Relaxed structures: Fm-3m BaTe(100) on Pa-3 PtP2(100)

5 cells of BaTe(100) on 4 of PtP2(100), with [031] along [010]; the film is strained by +2.9% and +2.9% in the plane and −0.6% along its normal. The learned potential PET-MAD placed the film on the substrate, for up to three pairs of terminations. DFT then relaxed up to 6 Å on each side of the interface, with the rest of the substrate held and the rest of the film rigid, and the same atoms of each slab alone.

The interface (30 Ba, 128 P, 64 Pt and 30 Te atoms), relaxed in r2SCAN+rVV10:
252
Lattice="11.4257 0 0 0 11.4257 0 0 0 56" pbc="T T F"
P 5.02 0.727 7.412
P 10.733 0.727 7.412
P 3.548 3.588 7.417
P 9.261 3.588 7.417
P 5.02 6.44 7.412
P 10.733 6.44 7.412
P 3.548 9.301 7.417
P 9.261 9.301 7.417
Pt 2.9 0.003 8.095
Pt 8.613 0.003 8.095
Pt 5.668 2.86 8.092
Pt 11.381 2.86 8.092
Pt 2.9 5.716 8.095
Pt 8.613 5.716 8.095
Pt 5.668 8.573 8.092
Pt 11.381 8.573 8.092
P 2.221 2.241 8.515
P 7.934 2.241 8.515
P 0.633 5.098 8.517
P 6.346 5.098 8.517
P 2.221 7.954 8.515
P 7.934 7.954 8.515
P 0.633 10.811 8.517
P 6.346 10.811 8.517
P 5.078 2.217 10.238
P 10.791 2.217 10.238
P 3.492 5.073 10.24
P 9.205 5.073 10.24
P 5.078 7.93 10.238
P 10.791 7.93 10.238
P 3.492 10.786 10.24
P 9.205 10.786 10.24
Pt 2.852 2.851 10.85
Pt 8.565 2.851 10.85
Pt 2.852 8.563 10.85
Pt 8.565 8.563 10.85
Pt 0.004 5.709 10.851
Pt 5.717 5.709 10.851
Pt 0.004 11.422 10.851
Pt 5.717 11.422 10.851
P 2.219 0.636 11.458
P 7.932 0.636 11.458
P 0.638 3.492 11.457
P 6.351 3.492 11.457
P 2.219 6.349 11.458
P 7.932 6.349 11.458
P 0.638 9.205 11.457
P 6.351 9.205 11.457
P 5.085 0.628 13.062
P 10.798 0.628 13.062
P 3.484 3.484 13.062
P 9.197 3.484 13.062
P 5.085 6.341 13.062
P 10.798 6.341 13.062
P 3.484 9.197 13.062
P 9.197 9.197 13.062
Pt 2.856 0 13.69
Pt 8.569 0 13.69
Pt 0 2.856 13.69
Pt 5.713 2.856 13.69
Pt 2.856 5.713 13.69
Pt 8.569 5.713 13.69
Pt 0 8.569 13.69
Pt 5.713 8.569 13.69
P 2.228 2.228 14.318
P 7.941 2.228 14.318
P 0.628 5.085 14.318
P 6.341 5.085 14.318
P 2.228 7.941 14.318
P 7.941 7.941 14.318
P 0.628 10.798 14.318
P 6.341 10.798 14.318
P 5.085 2.228 15.919
P 10.798 2.228 15.919
P 3.484 5.085 15.919
P 9.197 5.085 15.919
P 5.085 7.941 15.919
P 10.798 7.941 15.919
P 3.484 10.798 15.919
P 9.197 10.798 15.919
Pt 0 0 16.547
Pt 5.713 0 16.547
Pt 2.856 2.856 16.547
Pt 8.569 2.856 16.547
Pt 0 5.713 16.547
Pt 5.713 5.713 16.547
Pt 2.856 8.569 16.547
Pt 8.569 8.569 16.547
P 2.228 0.628 17.175
P 7.941 0.628 17.175
P 0.628 3.484 17.175
P 6.341 3.484 17.175
P 2.228 6.341 17.175
P 7.941 6.341 17.175
P 0.628 9.197 17.175
P 6.341 9.197 17.175
P 5.085 0.628 18.775
P 10.798 0.628 18.775
P 3.484 3.484 18.775
P 9.197 3.484 18.775
P 5.085 6.341 18.775
P 10.798 6.341 18.775
P 3.484 9.197 18.775
P 9.197 9.197 18.775
Pt 2.856 0 19.403
Pt 8.569 0 19.403
Pt 0 2.856 19.403
Pt 5.713 2.856 19.403
Pt 2.856 5.713 19.403
Pt 8.569 5.713 19.403
Pt 0 8.569 19.403
Pt 5.713 8.569 19.403
P 2.228 2.228 20.031
P 7.941 2.228 20.031
P 0.628 5.085 20.031
P 6.341 5.085 20.031
P 2.228 7.941 20.031
P 7.941 7.941 20.031
P 0.628 10.798 20.031
P 6.341 10.798 20.031
P 5.085 2.228 21.632
P 10.798 2.228 21.632
P 3.484 5.085 21.632
P 9.197 5.085 21.632
P 5.085 7.941 21.632
P 10.798 7.941 21.632
P 3.484 10.798 21.632
P 9.197 10.798 21.632
Pt 0 0 22.259
Pt 5.713 0 22.259
Pt 2.856 2.856 22.259
Pt 8.569 2.856 22.259
Pt 0 5.713 22.259
Pt 5.713 5.713 22.259
Pt 2.856 8.569 22.259
Pt 8.569 8.569 22.259
P 2.228 0.628 22.887
P 7.941 0.628 22.887
P 0.628 3.484 22.887
P 6.341 3.484 22.887
P 2.228 6.341 22.887
P 7.941 6.341 22.887
P 0.628 9.197 22.887
P 6.341 9.197 22.887
P 5.085 0.647 24.488
P 10.797 0.635 24.506
P 3.479 3.487 24.487
P 9.198 3.491 24.494
P 5.085 6.342 24.498
P 10.785 6.343 24.49
P 3.497 9.203 24.49
P 9.211 9.207 24.5
Pt 8.565 0.012 25.128
Pt 0.005 2.862 25.139
Pt 5.704 2.869 25.114
Pt 2.869 5.709 25.113
Pt 8.567 5.713 25.13
Pt 0.005 8.562 25.11
Pt 5.714 8.559 25.106
Pt 2.865 11.424 25.096
P 2.219 2.209 25.712
P 7.921 2.228 25.711
P 0.638 5.077 25.712
P 2.236 7.93 25.729
P 7.946 7.927 25.732
P 0.652 10.776 25.719
P 6.351 10.787 25.703
P 6.335 5.092 25.777
P 5.085 2.292 27.406
P 3.502 5.108 27.398
P 9.186 5.133 27.421
P 5.098 7.97 27.39
P 10.811 7.988 27.387
P 3.482 10.861 27.4
P 10.773 2.251 27.492
P 9.243 10.823 27.477
Pt 0.056 0.04 27.873
Pt 5.721 0.056 27.858
Pt 2.849 2.906 27.87
Pt 8.553 2.919 27.889
Pt 0.022 5.771 27.868
Pt 2.848 8.617 27.853
Pt 8.551 8.597 27.865
Pt 5.737 5.721 27.96
P 7.864 0.789 28.506
P 0.73 3.621 28.513
P 2.188 6.457 28.463
P 6.397 9.347 28.465
P 2.175 0.769 28.574
P 6.398 3.534 28.628
P 7.904 6.438 28.603
P 0.694 9.289 28.565
Ba 4.352 1.972 30.873
Te 0.575 3.28 31.045
Ba 8.604 4.443 31.032
Te 5.062 5.574 31.017
Te 7.878 0.64 31.068
Te 3.33 9.977 31.234
Ba 11.334 11.042 31.192
Ba 1.8 6.904 31.417
Te 9.945 7.808 31.353
Ba 6.605 8.611 31.402
Te 4.283 2.042 34.55
Te 8.809 4.281 34.608
Ba 5.377 5.426 34.609
Ba 7.712 0.883 34.666
Ba 0.84 3.178 34.659
Ba 9.972 7.735 34.723
Ba 3.166 10.059 34.67
Te 11.145 11.212 34.68
Te 1.988 6.558 34.785
Te 6.562 8.898 34.782
Te 7.701 0.885 38.156
Ba 4.273 2.027 38.156
Te 0.845 3.17 38.156
Ba 8.843 4.312 38.156
Te 5.415 5.455 38.156
Ba 1.988 6.598 38.156
Te 9.986 7.74 38.156
Ba 6.558 8.883 38.156
Te 3.13 10.025 38.156
Ba 11.128 11.168 38.156
Ba 7.701 0.885 41.644
Te 4.273 2.027 41.644
Ba 0.845 3.17 41.644
Te 8.843 4.312 41.644
Ba 5.415 5.455 41.644
Te 1.988 6.598 41.644
Ba 9.986 7.74 41.644
Te 6.558 8.883 41.644
Ba 3.13 10.025 41.644
Te 11.128 11.168 41.644
Te 7.701 0.882 45.122
Ba 4.28 2.028 45.144
Te 0.846 3.167 45.122
Ba 8.85 4.313 45.144
Te 5.416 5.452 45.122
Ba 1.994 6.598 45.144
Te 9.986 7.737 45.122
Ba 6.565 8.883 45.144
Te 3.131 10.022 45.122
Ba 11.135 11.168 45.144
Ba 7.706 0.878 48.513
Ba 0.85 3.163 48.513
Ba 5.421 5.448 48.513
Ba 9.991 7.733 48.513
Ba 3.135 10.019 48.513
Te 4.278 2.021 48.596
Te 8.849 4.306 48.596
Te 1.993 6.591 48.596
Te 6.563 8.877 48.596
Te 11.134 11.162 48.596

The strained slab of Fm-3m BaTe(100) alone (30 Ba and 30 Te atoms), relaxed in r2SCAN+rVV10:
60
Lattice="11.4257 0 0 0 11.4257 0 0 0 30.72" pbc="T T F"
Te 7.726 0.852 6.665
Ba 4.298 1.993 6.746
Te 0.871 3.137 6.665
Ba 8.868 4.278 6.746
Te 5.441 5.422 6.665
Ba 2.013 6.563 6.746
Te 10.011 7.707 6.665
Ba 6.583 8.848 6.746
Te 3.156 9.992 6.665
Ba 11.153 11.133 6.746
Ba 7.722 0.854 10.115
Te 4.294 1.997 10.137
Ba 0.867 3.139 10.115
Te 8.864 4.282 10.137
Ba 5.437 5.425 10.115
Te 2.009 6.567 10.137
Ba 10.007 7.71 10.115
Te 6.579 8.852 10.137
Ba 3.152 9.995 10.115
Te 11.149 11.138 10.137
Te 7.721 0.857 13.615
Ba 4.293 2 13.615
Te 0.866 3.143 13.615
Ba 8.864 4.285 13.615
Te 5.436 5.428 13.615
Ba 2.008 6.57 13.615
Te 10.006 7.713 13.615
Ba 6.579 8.855 13.615
Te 3.151 9.998 13.615
Ba 11.149 11.14 13.615
Ba 7.721 0.857 17.103
Te 4.293 2 17.103
Ba 0.866 3.143 17.103
Te 8.864 4.285 17.103
Ba 5.436 5.428 17.103
Te 2.008 6.57 17.103
Ba 10.006 7.713 17.103
Te 6.579 8.855 17.103
Ba 3.151 9.998 17.103
Te 11.149 11.14 17.103
Te 7.722 0.855 20.581
Ba 4.3 2.001 20.603
Te 0.866 3.14 20.581
Ba 8.87 4.286 20.603
Te 5.436 5.425 20.581
Ba 2.015 6.571 20.603
Te 10.007 7.71 20.581
Ba 6.585 8.856 20.603
Te 3.151 9.995 20.581
Ba 11.156 11.141 20.603
Ba 7.726 0.851 23.973
Ba 0.871 3.136 23.973
Ba 5.441 5.421 23.973
Ba 10.011 7.706 23.973
Ba 3.156 9.991 23.973
Te 4.299 1.994 24.055
Te 8.869 4.279 24.055
Te 2.014 6.564 24.055
Te 6.584 8.849 24.055
Te 11.154 11.135 24.055
